Relaxed crystal structures

HgBe4S5 (I-4), relaxed in r2SCAN+rVV10:
{"group": "I-4", "cell": {"a": 7.954, "c": 5.088}, "sites": [["Hg", "2a", 0, 0, 0], ["Be", "8g", 0.4014, 0.1923, 0.0031], ["S", "8g", 0.2245, 0.1154, 0.2918], ["S", "2c", 0, 0.5, 0.25]]}

HgB4As4S (I-4), relaxed in r2SCAN+rVV10:
{"group": "I-4", "cell": {"a": 7.841, "c": 5.001}, "sites": [["Hg", "2a", 0, 0, 0], ["B", "8g", 0.4021, 0.1883, 1.0007], ["As", "8g", 0.2285, 0.115, 0.295], ["S", "2c", 0, 0.5, 0.25]]}

BeHgSi2As4 (I-4), relaxed in r2SCAN+rVV10:
{"group": "I-4", "cell": {"a": 5.572, "c": 10.902}, "sites": [["Hg", "2a", 0, 0, 0], ["Si", "2b", 0, 0, 0.5], ["Be", "2c", 0, 0.5, 0.25], ["Si", "2d", 0, 0.5, 0.75], ["As", "8g", 0.2615, 0.2747, 0.1355]]}

Mg4HgS5 (I4/m), relaxed in r2SCAN+rVV10:
{"group": "I4/m", "cell": {"a": 8.363, "c": 5.226}, "sites": [["Hg", "2a", 0, 0, 0], ["Mg", "8h", 0.3943, 0.1981, 0], ["S", "2b", 0, 0, 0.5], ["S", "8h", 0.1072, 0.3115, 0]]}

HgAl2SiAs4 (I-4), relaxed in r2SCAN+rVV10:
{"group": "I-4", "cell": {"a": 5.691, "c": 11.452}, "sites": [["Hg", "2a", 0, 0, 0], ["Al", "2b", 0, 0, 0.5], ["Si", "2c", 0, 0.5, 0.25], ["Al", "2d", 0, 0.5, 0.75], ["As", "8g", 0.2545, 0.271, 0.1319]]}

Be3Hg2Si5As10 (I-4), relaxed in r2SCAN+rVV10:
{"group": "I-4", "cell": {"a": 12.337, "c": 10.863}, "sites": [["Be", "2a", 0, 0, 0], ["Hg", "8g", 0.1968, 0.4033, -0.0016], ["Si", "2b", 0, 0, 0.5], ["Si", "8g", 0.2047, 0.3971, 0.4995], ["Be", "2d", 0, 0.5, 0.75], ["Be", "8g", 0.0979, 0.1959, 0.2442], ["Si", "2c", 0, 0.5, 0.25], ["Si", "8g", 0.0997, 0.1974, 0.7541], ["As", "8g", 0.1432, 0.0517, 0.12], ["As", "8g", 0.564, 0.8577, 0.1393], ["As", "8g", 0.9617, 0.6582, 0.1343], ["As", "8g", 0.3581, 0.458, 0.135], ["As", "8g", 0.7554, 0.2592, 0.1385]]}

Ti2MoHg (Fm-3m), relaxed in r2SCAN+rVV10:
{"group": "Fm-3m", "cell": {"a": 6.432}, "sites": [["Hg", "4a", 0, 0, 0], ["Mo", "4b", 0.5, 0.5, 0.5], ["Ti", "8c", 0.25, 0.25, 0.25]]}

Ti2MoHg (P4/mmm), relaxed in r2SCAN+rVV10:
{"group": "P4/mmm", "cell": {"a": 3.261, "c": 6.344}, "sites": [["Ti", "2g", 0, 0, 0.2224], ["Mo", "1c", 0.5, 0.5, 0], ["Hg", "1d", 0.5, 0.5, 0.5]]}
